Relaxed structures: I-42d CuAlTe2(110) on F-43m BN(110)

1 cell of CuAlTe2(110) on 6 of BN(110), with [1-1-1] along [1-1-4]; the film is strained by +4.6% and +3.9% in the plane and −2.8% along its normal. The learned potential PET-MAD placed the film on the substrate, for up to three pairs of terminations. DFT then relaxed up to 6 Å on each side of the interface, with the rest of the substrate held and the rest of the film rigid, and the same atoms of each slab alone.

The strained slab of I-42d CuAlTe2(110) alone (9 Al, 9 Cu and 18 Te atoms), relaxed in r2SCAN+rVV10:
36
Lattice="2.5531 7.2211 0 -7.6592 0 0 0 0 30.24" pbc="T T F"
Te -5.722 4.637 6.655
Te -3.18 1.028 6.891
Cu -0.173 5.753 7.506
Al -5.349 2.337 7.68
Cu -4.5 5.267 8.814
Te -7.038 0.81 8.937
Al -1.823 1.902 8.945
Te -1.951 4.584 8.903
Cu -5.688 1.893 10.88
Te -3.188 1.017 11.047
Te -5.752 4.558 10.976
Al -0.615 5.535 10.985
Te -7.016 1.017 13.012
Cu -1.839 1.93 13.063
Te -1.894 4.577 13.098
Al -4.415 5.537 13.055
Te -3.169 0.968 15.084
Al -5.691 1.927 15.127
Cu -0.564 5.543 15.118
Te -5.74 4.627 15.171
Te -1.91 4.628 17.149
Te -7 0.967 17.235
Al -1.862 1.927 17.192
Cu -4.392 5.541 17.2
Te -5.71 4.573 19.205
Te -3.22 0.977 19.271
Al -0.575 5.503 19.265
Cu -5.694 1.926 19.369
Te -7.173 1.002 21.31
Te -1.909 4.547 21.342
Al -4.393 5.562 21.305
Cu -2.109 1.905 21.431
Al -5.176 2.086 22.583
Cu -0.195 5.837 22.721
Te -5.657 4.568 23.361
Te -3.131 0.976 23.593
